Relaxed structures from a DFT study of the aqueous cleavage of the Si-O bond of Si(OH)3-OSiH3 (a cluster model of SiO2) by HF; 4 further explicit waters

They can include metastable forms and fragments. Learned potentials proposed many of the starting structures.

The reactants' complex (1 F, 15 H, 8 O and 2 Si atoms, singlet), relaxed in B3LYP-D4 in a continuum of water:
26
pbc="F F F"
O -1.105 1.572 -0.275
Si -1.056 0.086 -0.949
O 0.501 -0.425 -1.107
O -1.865 -1.04 -0.09
O -1.783 0.196 -2.391
Si -1.731 0.03 -4.027
F 2.415 1.455 -0.825
O -0.16 1.482 2.292
O 1.624 -1.673 1.115
O -0.734 -1.192 2.398
O 2.382 0.929 1.501
H -0.792 1.651 0.659
H 1.198 0.269 -1.168
H -1.566 -1.181 0.842
H -0.346 -0.271 -4.463
H -2.633 -1.074 -4.429
H -2.186 1.297 -4.646
H 2.418 1.261 0.213
H -0.445 2.072 3.006
H -0.448 0.571 2.547
H 2.15 -2.477 0.99
H 1.263 -1.433 0.23
H -1.037 -1.76 3.123
H 0.143 -1.541 2.11
H 1.515 1.249 1.862
H 2.277 -0.054 1.483

The products' complex (1 F, 15 H, 8 O and 2 Si atoms, singlet), relaxed in B3LYP-D4 in a continuum of water:
26
pbc="F F F"
O 2.138 -0.014 1.964
Si 0.6 -0.473 2.192
O -0.471 0.733 2.055
O 0.237 -1.735 1.226
O 2.347 0.911 -0.577
Si 1.796 2.416 -1.018
F 0.573 -0.953 3.731
O -1.042 0.295 -2.257
O -2.333 -2.157 0.772
O -2.298 0.51 0.119
O 1.045 -1.284 -1.393
H 2.343 0.371 1.075
H -1.162 0.703 1.337
H -0.731 -1.972 1.102
H 0.417 2.649 -0.526
H 2.719 3.387 -0.391
H 1.818 2.566 -2.494
H 1.935 0.107 -0.994
H -1.593 -0.155 -2.915
H -0.315 -0.338 -2.051
H -2.533 -1.216 0.55
H -2.856 -2.353 1.564
H -3.024 1.151 0.073
H -1.881 0.488 -0.786
H 0.793 -1.623 -0.502
H 1.477 -2.016 -1.857

An intermediate (1 F, 15 H, 8 O and 2 Si atoms, singlet), relaxed in B3LYP-D4 in a continuum of water:
26
pbc="F F F"
O 3.127 0.309 -0.324
Si 1.627 -0.441 -0.288
O 1.116 -1.286 1.084
O 0.643 -0.422 -1.666
O 0.878 1.048 0.277
Si 1.242 2.603 -0.107
F 2.331 -1.926 -0.848
O -2.598 -0.829 0.412
O -1.048 -2.869 0.619
O -1.34 0.875 1.841
O -1.959 0.104 -1.87
H 3.839 -0.26 -0.65
H 0.759 -0.718 1.782
H -1.231 -3.444 1.378
H 1.556 2.761 -1.55
H 2.383 3.125 0.688
H 0.047 3.427 0.209
H 0.815 -1.167 -2.26
H -2.409 -0.46 -0.536
H -2.164 -0.139 1.041
H -2.036 -1.685 0.508
H -0.197 -2.404 0.83
H -1.764 1.746 1.889
H -0.533 0.997 1.274
H -0.969 -0.006 -1.816
H -2.116 1.06 -1.916

An intermediate (1 F, 15 H, 8 O and 2 Si atoms, singlet), relaxed in B3LYP-D4 in a continuum of water:
26
pbc="F F F"
O 2.85 0.221 -0.763
Si 1.748 -0.665 0.105
O 1.711 -0.589 1.775
O 0.483 -1.447 -0.662
O 0.674 0.886 0.027
Si 0.956 2.311 -0.823
F 2.702 -2.061 0.149
O -3.238 0.373 -0.689
O -0.825 -1.575 2.655
O -1.434 0.702 1.265
O -1.258 -0.282 -2.426
H 3.67 -0.239 -0.996
H 1.437 0.264 2.142
H -0.928 -1.541 3.619
H 2.119 3.028 -0.261
H -0.273 3.112 -0.617
H 1.142 2.039 -2.262
H 0.637 -2.39 -0.82
H -2.592 0.092 -1.388
H -2.164 0.54 0.604
H -3.837 -0.382 -0.577
H 0.13 -1.42 2.495
H -1.353 -0.12 1.814
H -0.284 0.807 0.573
H -0.61 -0.725 -1.827
H -1.463 -0.937 -3.11
